Relaxed structures: I4/mcm CoSn2(101) on C2/c BiVO4(010)

3 cells of CoSn2(101) on 3 of BiVO4(010), with [11-1] along [101]; the film is strained by +3.8% and −3.5% in the plane and −0.3% along its normal. The learned potential PET-MAD placed the film on the substrate, for up to three pairs of terminations. DFT then relaxed up to 6 Å on each side of the interface, with the rest of the substrate held and the rest of the film rigid, and the same atoms of each slab alone.

The interface (24 Bi, 18 Co, 96 O, 36 Sn and 24 V atoms), relaxed in r2SCAN+rVV10:
198
Lattice="0.0016 5.1177 0 -15.3312 0 0 0 0 48" pbc="T T F"
O -13.314 1.145 6.605
O -8.204 1.145 6.605
O -3.094 1.145 6.605
O -14.814 3.979 6.61
O -9.704 3.979 6.61
O -4.593 3.979 6.61
V -14.056 0.001 7.547
V -8.945 0.001 7.547
V -3.835 0.001 7.547
Bi -11.49 2.563 7.581
Bi -6.38 2.563 7.581
Bi -1.269 2.563 7.581
O -12.725 4.291 8.433
O -7.614 4.291 8.433
O -2.504 4.291 8.433
O -10.256 0.831 8.453
O -5.145 0.831 8.453
O -0.035 0.831 8.453
O -12.746 1.801 9.393
O -7.636 1.801 9.393
O -2.525 1.801 9.393
O -10.241 3.321 9.386
O -5.131 3.321 9.386
O -0.02 3.321 9.386
V -14.052 2.558 10.288
V -8.942 2.558 10.288
V -3.831 2.558 10.288
Bi -11.495 5.117 10.29
Bi -6.384 5.117 10.29
Bi -1.274 5.117 10.29
O -14.738 1.327 11.234
O -9.627 1.327 11.234
O -4.517 1.327 11.234
O -13.372 3.794 11.228
O -8.261 3.794 11.228
O -3.151 3.794 11.228
O -12.211 1.288 12.336
O -7.1 1.288 12.336
O -1.99 1.288 12.336
O -10.784 3.829 12.336
O -5.674 3.829 12.336
O -0.564 3.829 12.336
Bi -14.054 0 13.253
Bi -8.943 0 13.253
Bi -3.833 0 13.253
V -11.498 2.559 13.258
V -6.387 2.559 13.258
V -1.277 2.559 13.258
O -10.22 1.835 14.174
O -5.11 1.835 14.174
O 0 1.835 14.174
O -12.775 3.282 14.174
O -7.664 3.282 14.174
O -2.554 3.282 14.174
O -12.775 0.724 15.212
O -7.665 0.724 15.212
O -2.555 0.724 15.212
O -10.22 4.394 15.212
O -5.109 4.394 15.212
O 0.001 4.394 15.212
V -11.498 0 16.128
V -6.388 0 16.128
V -1.278 0 16.128
Bi -14.053 2.559 16.133
Bi -8.942 2.559 16.133
Bi -3.832 2.559 16.133
O -10.785 1.271 17.05
O -5.675 1.271 17.05
O -0.565 1.271 17.05
O -12.21 3.847 17.05
O -7.099 3.847 17.05
O -1.989 3.847 17.05
O -13.34 1.271 18.118
O -8.23 1.271 18.118
O -3.12 1.271 18.118
O -14.765 3.847 18.118
O -9.655 3.847 18.118
O -4.544 3.847 18.118
V -14.054 0 19.04
V -8.943 0 19.04
V -3.833 0 19.04
Bi -11.498 2.559 19.035
Bi -6.387 2.559 19.035
Bi -1.277 2.559 19.035
O -10.22 0.724 19.956
O -5.11 0.724 19.956
O 0.001 0.724 19.956
O -12.775 4.394 19.956
O -7.665 4.394 19.956
O -2.554 4.394 19.956
O -12.776 1.835 20.994
O -7.665 1.835 20.994
O -2.555 1.835 20.994
O -10.219 3.282 20.994
O -5.109 3.282 20.994
O 0.001 3.282 20.994
Bi -11.498 0 21.916
Bi -6.388 0 21.916
Bi -1.278 0 21.916
V -14.053 2.559 21.91
V -8.942 2.559 21.91
V -3.832 2.559 21.91
O -14.766 1.288 22.832
O -9.655 1.288 22.832
O -4.545 1.288 22.832
O -13.34 3.83 22.832
O -8.229 3.83 22.832
O -3.119 3.83 22.832
O -12.203 1.3 23.936
O -7.085 1.28 23.905
O -1.992 1.329 23.9
O -10.772 3.83 23.926
O -0.572 3.773 23.921
O -5.704 3.856 23.928
Bi -3.836 0.074 24.787
V -11.475 2.55 24.847
V -6.418 2.57 24.806
Bi -14.045 5.082 24.808
Bi -8.961 5.076 24.821
V -1.285 2.552 24.882
O -15.245 1.757 25.726
O -2.613 3.413 25.695
O -10.205 1.763 25.752
O -5.164 1.917 25.778
O -12.739 3.242 25.797
O -7.722 3.248 25.75
O -2.415 0.959 26.537
O -0.069 4.197 26.649
O -10.234 4.291 26.727
O -12.933 0.634 26.887
O -7.731 0.679 26.974
O -4.927 4.572 27.024
V -1.28 0.044 27.477
Bi -3.794 2.748 27.542
Bi -14.126 2.456 27.564
Bi -8.944 2.498 27.567
V -11.482 5.089 27.68
V -6.451 4.972 27.891
O -0.45 1.142 28.464
O -10.72 1.236 28.529
O -7.03 3.504 28.525
O -2.219 4.123 28.451
O -11.938 4.047 28.923
O -6.167 0.723 29.29
Sn -9.639 0.315 30.627
Sn -14.741 3.737 30.636
Sn -4.298 2.529 30.695
Co -11.991 4.235 30.849
Co -7.095 0.787 30.994
Sn -12.588 1.595 31.101
Sn -7.449 3.294 31.075
Sn -2.296 5.098 31.143
Co -1.762 2.548 31.215
Sn -10.262 3.107 32.515
Sn -5.131 4.947 32.476
Sn -15.295 1.454 32.619
Co -5.713 2.335 32.91
Co -10.97 0.564 32.955
Co -0.62 4.057 33.013
Sn -13.253 4.263 33.25
Sn -8.2 0.834 33.291
Sn -3.029 2.586 33.384
Sn -12.527 1.8 34.636
Sn -7.407 3.491 34.607
Sn -2.3 0.104 34.653
Co -14.902 0.329 35.018
Co -9.808 2 34.978
Co -4.715 3.743 34.98
Sn -5.354 1.141 35.303
Sn -0.216 2.86 35.342
Sn -10.461 4.529 35.307
Sn -8.028 0.969 36.692
Sn -2.917 2.675 36.692
Sn -13.137 4.38 36.692
Co -3.586 0.075 36.99
Co -13.807 1.781 36.99
Co -8.696 3.487 36.99
Sn -0.84 0.312 37.383
Sn -11.06 2.018 37.383
Sn -5.949 3.723 37.383
Sn -5.182 1.256 38.706
Sn -0.071 2.962 38.706
Sn -10.291 4.668 38.706
Co -2.496 1.495 38.996
Co -12.716 3.201 38.996
Co -7.605 4.907 38.996
Sn -13.393 0.675 39.467
Sn -8.282 2.381 39.467
Sn -3.171 4.087 39.467
Co -6.415 1.265 40.868
Co -1.304 2.971 40.868
Co -11.525 4.676 40.868
Sn -0.929 0.462 40.969
Sn -11.149 2.168 40.969
Sn -6.038 3.874 40.969
Sn -8.901 0.14 41.454
Sn -3.79 1.846 41.454
Sn -14.01 3.552 41.454

The strained slab of I4/mcm CoSn2(101) alone (18 Co and 36 Sn atoms), relaxed in r2SCAN+rVV10:
54
Lattice="0.0016 5.1177 0 -15.3312 0 0 0 0 24" pbc="T T F"
Sn -9.566 0.239 6.539
Sn -4.455 1.944 6.539
Sn -14.676 3.65 6.539
Sn -12.437 1.601 7.043
Sn -7.326 3.307 7.042
Sn -2.216 5.012 7.043
Co -6.93 0.803 7.087
Co -1.821 2.508 7.087
Co -12.041 4.215 7.087
Sn -15.303 1.433 8.508
Sn -10.192 3.14 8.508
Sn -5.08 4.845 8.509
Co -10.841 0.608 8.995
Co -5.732 2.313 8.996
Co -0.621 4.018 8.996
Sn -8.158 0.851 9.266
Sn -3.047 2.556 9.267
Sn -13.268 4.262 9.266
Sn -2.278 0.098 10.623
Sn -12.498 1.804 10.623
Sn -7.388 3.51 10.623
Co -14.881 0.328 10.975
Co -9.77 2.034 10.975
Co -4.659 3.739 10.976
Sn -5.318 1.137 11.302
Sn -0.207 2.843 11.301
Sn -10.427 4.549 11.301
Sn -8.006 0.974 12.677
Sn -2.895 2.68 12.677
Sn -13.115 4.386 12.677
Co -3.565 0.081 12.975
Co -13.785 1.786 12.975
Co -8.674 3.492 12.975
Sn -0.818 0.317 13.367
Sn -11.038 2.023 13.367
Sn -5.927 3.729 13.367
Sn -5.16 1.262 14.69
Sn -0.049 2.967 14.69
Sn -10.269 4.673 14.69
Co -2.474 1.5 14.981
Co -12.695 3.206 14.981
Co -7.584 4.912 14.981
Sn -13.371 0.68 15.452
Sn -8.26 2.386 15.452
Sn -3.149 4.092 15.452
Co -6.394 1.27 16.853
Co -1.283 2.976 16.853
Co -11.503 4.682 16.853
Sn -0.907 0.468 16.954
Sn -11.127 2.174 16.954
Sn -6.016 3.88 16.954
Sn -8.879 0.145 17.439
Sn -3.768 1.851 17.439
Sn -13.989 3.557 17.439

The interface (24 Bi, 18 Co, 96 O, 36 Sn and 24 V atoms), relaxed in r2SCAN+rVV10:
198
Lattice="0.0016 5.1177 0 -15.3312 0 0 0 0 48" pbc="T T F"
O -12.925 1.825 6.605
O -7.815 1.825 6.605
O -2.704 1.825 6.605
O -15.208 3.327 6.634
O -10.098 3.327 6.634
O -4.987 3.327 6.634
V -14.056 2.559 7.56
V -8.946 2.559 7.56
V -3.836 2.559 7.56
Bi -11.488 5.098 7.591
Bi -6.378 5.098 7.591
Bi -1.267 5.098 7.591
O -14.88 1.229 8.446
O -9.769 1.229 8.446
O -4.659 1.229 8.446
O -13.221 3.873 8.457
O -8.11 3.873 8.457
O -3 3.873 8.457
O -12.256 1.259 9.403
O -7.146 1.259 9.403
O -2.035 1.259 9.403
O -10.739 3.86 9.404
O -5.629 3.86 9.404
O -0.518 3.86 9.404
Bi -14.051 0.001 10.306
Bi -8.941 0.001 10.306
Bi -3.83 0.001 10.306
V -11.501 2.558 10.302
V -6.391 2.558 10.302
V -1.28 2.558 10.302
O -10.263 1.871 11.243
O -5.153 1.871 11.243
O -0.042 1.871 11.243
O -12.734 3.245 11.248
O -7.624 3.245 11.248
O -2.513 3.245 11.248
O -12.775 0.724 12.334
O -7.665 0.724 12.334
O -2.555 0.724 12.334
O -10.22 4.394 12.334
O -5.109 4.394 12.334
O 0.001 4.394 12.334
V -11.498 0 13.25
V -6.388 0 13.25
V -1.278 0 13.25
Bi -14.053 2.559 13.255
Bi -8.942 2.559 13.255
Bi -3.832 2.559 13.255
O -10.785 1.271 14.172
O -5.675 1.271 14.172
O -0.565 1.271 14.172
O -12.21 3.847 14.172
O -7.099 3.847 14.172
O -1.989 3.847 14.172
O -13.34 1.271 15.24
O -8.23 1.271 15.24
O -3.12 1.271 15.24
O -14.765 3.847 15.24
O -9.655 3.847 15.24
O -4.544 3.847 15.24
V -14.054 0 16.162
V -8.943 0 16.162
V -3.833 0 16.162
Bi -11.498 2.559 16.157
Bi -6.387 2.559 16.157
Bi -1.277 2.559 16.157
O -10.22 0.724 17.078
O -5.11 0.724 17.078
O 0.001 0.724 17.078
O -12.775 4.394 17.078
O -7.665 4.394 17.078
O -2.554 4.394 17.078
O -12.776 1.835 18.116
O -7.665 1.835 18.116
O -2.555 1.835 18.116
O -10.219 3.282 18.116
O -5.109 3.282 18.116
O 0.001 3.282 18.116
Bi -11.498 0 19.038
Bi -6.388 0 19.038
Bi -1.278 0 19.038
V -14.053 2.559 19.033
V -8.942 2.559 19.033
V -3.832 2.559 19.033
O -14.766 1.288 19.954
O -9.655 1.288 19.954
O -4.545 1.288 19.954
O -13.34 3.83 19.954
O -8.229 3.83 19.954
O -3.119 3.83 19.954
O -12.211 1.288 21.022
O -7.1 1.288 21.022
O -1.99 1.288 21.022
O -10.784 3.829 21.022
O -5.674 3.829 21.022
O -0.564 3.829 21.022
Bi -14.054 0 21.939
Bi -8.943 0 21.939
Bi -3.833 0 21.939
V -11.498 2.559 21.944
V -6.387 2.559 21.944
V -1.277 2.559 21.944
O -10.22 1.835 22.86
O -5.11 1.835 22.86
O 0 1.835 22.86
O -12.775 3.282 22.86
O -7.664 3.282 22.86
O -2.554 3.282 22.86
O -7.636 0.706 23.927
O -2.548 0.725 23.893
O -5.154 4.406 23.945
O -12.739 0.713 23.954
O -15.327 4.428 23.963
O -10.224 4.396 23.953
V -1.283 0.045 24.832
Bi -14.055 2.548 24.836
Bi -8.933 2.552 24.802
Bi -3.85 2.569 24.789
V -6.404 0 24.88
V -11.501 5.083 24.878
O -10.72 1.232 25.834
O -5.62 1.31 25.766
O -0.553 1.331 25.765
O -12.225 3.772 25.77
O -7.155 3.823 25.784
O -1.997 3.894 25.768
O -3.067 1.308 26.736
O -13.248 1.209 26.754
O -8.064 1.165 26.793
O -9.718 3.682 26.791
O -4.587 3.772 26.777
O -14.721 3.669 26.994
V -3.895 0.044 27.623
Bi -11.496 2.426 27.558
Bi -6.341 2.506 27.6
Bi -1.351 2.613 27.585
V -8.944 5.031 27.629
V -14.177 0.067 27.736
O -0.212 0.815 28.429
O -10.201 0.76 28.527
O -5.142 0.761 28.502
O -2.758 4.563 28.728
O -8.01 4.317 28.847
O -13.237 4.919 29.098
Sn -10.426 0.004 30.647
Sn -5.175 3.36 30.596
Sn -0.122 1.807 30.694
Co -8.027 4.079 30.783
Co -13.043 0.457 30.894
Sn -2.292 4.751 31.011
Sn -7.445 1.407 31.091
Sn -12.421 2.91 31.09
Co -2.643 2.225 31.174
Sn -4.573 1.157 32.523
Sn -14.746 4.51 32.52
Sn -9.7 2.845 32.554
Co -3.952 3.756 32.929
Co -9.007 0.298 32.958
Co -14.075 1.951 32.99
Sn -6.677 4.009 33.175
Sn -11.779 0.544 33.304
Sn -1.513 2.268 33.38
Sn -7.389 1.528 34.602
Sn -12.489 3.196 34.648
Sn -2.301 4.917 34.636
Co -5.036 0.052 34.95
Co -10.099 1.71 34.992
Co -15.199 3.426 34.978
Sn -14.569 0.827 35.319
Sn -4.379 2.571 35.287
Sn -9.442 4.246 35.316
Sn -11.89 0.674 36.68
Sn -1.669 2.38 36.68
Sn -6.778 4.085 36.68
Co -6.111 1.486 36.978
Co -11.22 3.192 36.978
Co -0.999 4.898 36.978
Sn -3.747 0.017 37.371
Sn -8.857 1.722 37.371
Sn -13.967 3.428 37.371
Sn -14.736 0.961 38.694
Sn -4.514 2.667 38.694
Sn -9.624 4.373 38.694
Co -2.09 1.2 38.984
Co -7.2 2.906 38.984
Co -12.31 4.612 38.984
Sn -6.525 0.38 39.456
Sn -11.635 2.086 39.456
Sn -1.413 3.792 39.456
Co -13.502 0.97 40.857
Co -3.281 2.676 40.857
Co -8.391 4.381 40.857
Sn -3.658 0.167 40.958
Sn -8.768 1.873 40.958
Sn -13.878 3.579 40.958
Sn -0.796 1.551 41.443
Sn -5.906 3.257 41.443
Sn -11.016 4.963 41.443
